Relaxed structures: C2/c CaGa4O7(20-1) on P-3m1 TiS2(0001)

1 cell of CaGa4O7(20-1) on 7 of TiS2(0001), with [1-12] along [5-4-10]; the film is strained by +4.9% and −1.0% in the plane and −2.0% along its normal. The learned potential PET-MAD placed the film on the substrate, for up to three pairs of terminations. DFT then relaxed up to 6 Å on each side of the interface, with the rest of the substrate held and the rest of the film rigid, and the same atoms of each slab alone.

The interface (8 Ca, 32 Ga, 56 O, 56 S and 28 Ti atoms), relaxed in r2SCAN+rVV10:
180
Lattice="-1.7061 8.8651 0 -6.8243 -5.9101 0 0 0 56" pbc="T T F"
S -6.826 -1.976 7.397
S -3.414 -1.976 7.397
S -5.12 0.979 7.397
S -1.708 0.979 7.397
S -6.826 3.934 7.397
S -3.414 3.934 7.397
S -1.708 6.889 7.397
Ti -5.123 -2.968 8.808
Ti -6.829 -0.013 8.808
Ti -3.417 -0.013 8.808
Ti -5.123 2.942 8.808
Ti -1.711 2.942 8.808
Ti -3.417 5.897 8.808
Ti -1.711 8.852 8.808
S -6.826 -3.945 10.212
S -5.12 -0.99 10.212
S -1.708 -0.99 10.212
S -6.826 1.965 10.212
S -3.414 1.965 10.212
S -5.12 4.92 10.212
S -1.708 4.92 10.212
S -6.824 -1.97 13.122
S -3.412 -1.97 13.122
S -5.118 0.985 13.122
S -1.706 0.985 13.122
S -6.824 3.94 13.122
S -3.412 3.94 13.122
S -1.706 6.895 13.122
Ti -5.118 -2.955 14.529
Ti -6.824 0 14.529
Ti -3.412 0 14.529
Ti 0 0 14.529
Ti -5.118 2.955 14.529
Ti -1.706 2.955 14.529
Ti -3.412 5.91 14.529
S -6.824 -3.94 15.935
S -5.118 -0.985 15.935
S -1.706 -0.985 15.935
S -6.824 1.97 15.935
S -3.412 1.97 15.935
S -5.118 4.925 15.935
S -1.706 4.925 15.935
S -6.824 -1.97 18.846
S -3.412 -1.97 18.846
S -5.118 0.985 18.846
S -1.706 0.985 18.846
S -6.824 3.94 18.846
S -3.412 3.94 18.846
S -1.706 6.895 18.846
Ti -5.118 -2.955 20.253
Ti -6.824 0 20.253
Ti -3.412 0 20.253
Ti 0 0 20.253
Ti -5.118 2.955 20.253
Ti -1.706 2.955 20.253
Ti -3.412 5.91 20.253
S -6.824 -3.94 21.659
S -5.118 -0.985 21.659
S -1.706 -0.985 21.659
S -6.824 1.97 21.659
S -3.412 1.97 21.659
S -5.118 4.925 21.659
S -1.706 4.925 21.659
S -3.398 -1.974 24.558
S -6.814 -1.939 24.565
S -5.129 0.992 24.587
S -1.723 0.99 24.57
S -3.434 3.941 24.574
S -6.845 3.96 24.556
S -1.71 6.87 24.577
Ti -3.432 -0.036 25.94
Ti -1.675 3.011 25.908
Ti -1.725 8.816 25.932
Ti -5.081 -2.913 25.97
Ti -6.81 0.021 26.042
Ti -5.212 2.986 25.959
Ti -3.401 5.874 26.005
S -6.82 -3.925 27.31
S -3.433 1.992 27.339
S -5.099 -0.988 27.405
S -1.703 -0.986 27.383
S -6.846 1.992 27.398
S -5.135 4.925 27.403
S -1.709 4.904 27.413
O -1.615 1.017 29.738
Ga -3.273 1.648 29.674
Ga -6.795 -4.167 29.779
O -7.459 3.26 30.017
O -4.167 0.17 30.27
O -6.432 -2.534 30.36
Ca -1.954 -1.282 30.596
O -4.163 2.818 30.758
O -2.473 5.523 31.064
O -5.12 5.887 31.067
Ga -3.93 4.538 31.529
Ga -5.102 -2.67 31.608
Ga -4.885 1.145 31.662
Ga -7.529 2.879 31.8
O -6.557 1.411 32.219
O -0.717 -0.562 32.31
O -5.551 -4.281 32.589
Ca -7.696 -0.625 32.648
O -5.358 -1.17 32.652
O -3.669 1.048 33.079
O -3.963 4.048 33.317
O -1.246 3.069 33.514
Ga -4.204 -0.531 33.938
Ga -2.98 2.602 33.895
Ga -6.644 -3.83 34.023
Ga -2.746 7.822 34.042
O -2.772 -1.533 34.379
O -1.81 6.324 34.55
O -0.343 0.499 34.904
O -5.397 -3.018 35.112
Ca -4.907 5.106 35.111
O -5.287 -0.034 35.377
O -3.249 2.184 35.663
O -5.97 3.066 35.852
Ga -5.862 -1.628 36.227
Ga -4.915 1.623 36.239
Ga -7.71 3.205 36.336
Ga -1.833 5.865 36.323
O -7.603 -1.489 36.707
O -3.498 5.304 36.9
O -1.46 7.522 37.185
O -6.466 -4.269 37.449
Ca -1.839 2.381 37.451
O -4.733 -1.871 37.707
O -4.909 1.144 38.011
O -2.249 0.117 38.181
Ga -5.256 -3.464 38.576
Ga -3.978 -0.353 38.571
Ga -3.789 4.9 38.668
Ga -2.51 8.01 38.664
O -5.517 4.429 39.059
O -2.857 3.404 39.227
O -3.035 6.418 39.534
Ca -5.926 2.165 39.788
O -8.122 2.906 39.789
O -6.306 -2.975 40.054
O -4.268 -0.756 40.34
O -6.989 0.125 40.529
Ga -6.88 -4.569 40.904
Ga -5.934 -1.318 40.916
Ga -2.851 2.925 41
Ga -1.904 6.174 41.013
O -1.797 1.48 41.384
O -4.517 2.363 41.577
O -2.479 4.581 41.862
Ca -2.858 -0.559 42.128
O -2.367 7.566 42.126
O -5.752 -4.811 42.384
O -5.968 -1.781 42.687
O -3.262 -2.814 42.83
Ga -5 -3.264 43.171
Ga -4.793 1.92 43.329
Ga -7.964 2.465 43.254
Ga -3.547 5.056 43.332
O -6.525 1.484 43.762
O -3.796 0.492 43.904
O -4.009 3.431 44.146
Ca -6.926 -0.804 44.644
O -2.421 5.694 44.647
O -0.477 -0.03 44.745
O -5.296 -3.724 44.89
O -1.203 3.073 45.404
Ga -6.916 -4.283 45.567
Ga -3.882 -0.051 45.666
Ga -2.964 3.31 45.683
Ga -2.696 7.216 45.674
O -2.697 -1.386 46.133
O -5.352 -0.944 46.173
O -3.562 1.615 46.543
Ca -4.278 -2.93 46.688
O -4.063 4.185 46.949
O -1.487 7.038 47.012
O -6.214 -4.596 47.264
Ga -4.647 2.61 47.602
Ga -7.556 2.566 47.657
O -6.04 2.355 48.614

The strained slab of C2/c CaGa4O7(20-1) alone (8 Ca, 32 Ga and 56 O atoms), relaxed in r2SCAN+rVV10:
96
Lattice="-1.7061 8.8651 0 -6.8243 -5.9101 0 0 0 32" pbc="T T F"
O -7.798 2.977 6.704
O -5.955 -2.44 6.777
O -1.363 1.654 6.944
Ga -6.322 -4.134 7.118
Ca -1.703 -0.672 7.081
O -3.931 -0.094 7.147
Ga -2.111 3.156 7.356
O -3.973 2.991 7.511
O -4.704 6.228 7.714
Ga -4.612 -1.721 7.751
O -2.127 4.869 7.806
Ga -4.516 1.313 8.136
Ga -3.953 4.753 8.378
Ga -7.449 2.547 8.463
O -6.222 1.289 8.768
O -5.689 -4.491 8.994
O -2.28 7.816 8.975
O -5.269 -1.334 9.437
Ca -7.457 -0.561 9.516
O -3.52 1.073 9.74
O -1.191 3.032 10.049
O -3.906 4.109 10.086
Ga -6.507 -3.824 10.535
Ga -4.149 -0.484 10.608
Ga -2.909 2.621 10.604
Ga -2.718 7.799 10.743
O -2.734 -1.481 11.154
O -1.74 6.324 11.261
O -0.247 0.504 11.483
O -5.396 -3.021 11.789
Ca -4.905 5.102 11.788
O -5.285 -0.038 12.054
O -3.247 2.181 12.34
O -5.969 3.063 12.529
Ga -5.86 -1.631 12.904
Ga -4.913 1.619 12.916
Ga -7.708 3.202 13.013
Ga -1.831 5.862 13
O -7.601 -1.493 13.385
O -3.497 5.3 13.577
O -1.458 7.519 13.863
O -6.465 -4.272 14.127
Ca -1.838 2.378 14.129
O -4.731 -1.874 14.384
O -4.907 1.141 14.689
O -2.248 0.114 14.858
Ga -3.976 -0.357 15.248
Ga -5.254 -3.467 15.254
Ga -3.788 4.897 15.345
Ga -2.508 8.007 15.341
O -5.515 4.426 15.736
O -2.856 3.401 15.905
O -3.033 6.415 16.211
Ca -5.924 2.162 16.465
O -8.12 2.903 16.466
O -6.304 -2.978 16.731
O -4.266 -0.76 17.017
O -6.987 0.122 17.206
Ga -6.879 -4.572 17.581
Ga -5.932 -1.321 17.593
Ga -2.85 2.921 17.677
Ga -1.902 6.171 17.69
O -1.795 1.477 18.062
O -4.515 2.36 18.254
O -2.477 4.578 18.54
Ca -2.856 -0.563 18.806
O -2.365 7.563 18.804
O -5.75 -4.815 19.061
O -5.966 -1.784 19.364
O -3.26 -2.818 19.507
Ga -4.998 -3.267 19.849
Ga -7.963 2.462 19.931
Ga -4.791 1.917 20.007
Ga -3.545 5.053 20.01
O -6.524 1.481 20.439
O -3.795 0.489 20.581
O -4.007 3.428 20.823
Ca -6.924 -0.807 21.321
O -2.419 5.69 21.325
O -0.476 -0.033 21.422
O -5.294 -3.727 21.567
O -1.201 3.069 22.081
Ga -6.915 -4.286 22.245
Ga -3.88 -0.054 22.343
Ga -2.963 3.306 22.36
Ga -2.695 7.213 22.352
O -2.695 -1.389 22.811
O -5.35 -0.947 22.851
O -3.56 1.612 23.221
Ca -4.276 -2.933 23.366
O -4.062 4.182 23.626
O -1.485 7.035 23.69
O -6.212 -4.599 23.942
Ga -7.554 2.562 24.335
Ga -4.645 2.607 24.279
O -6.039 2.352 25.292
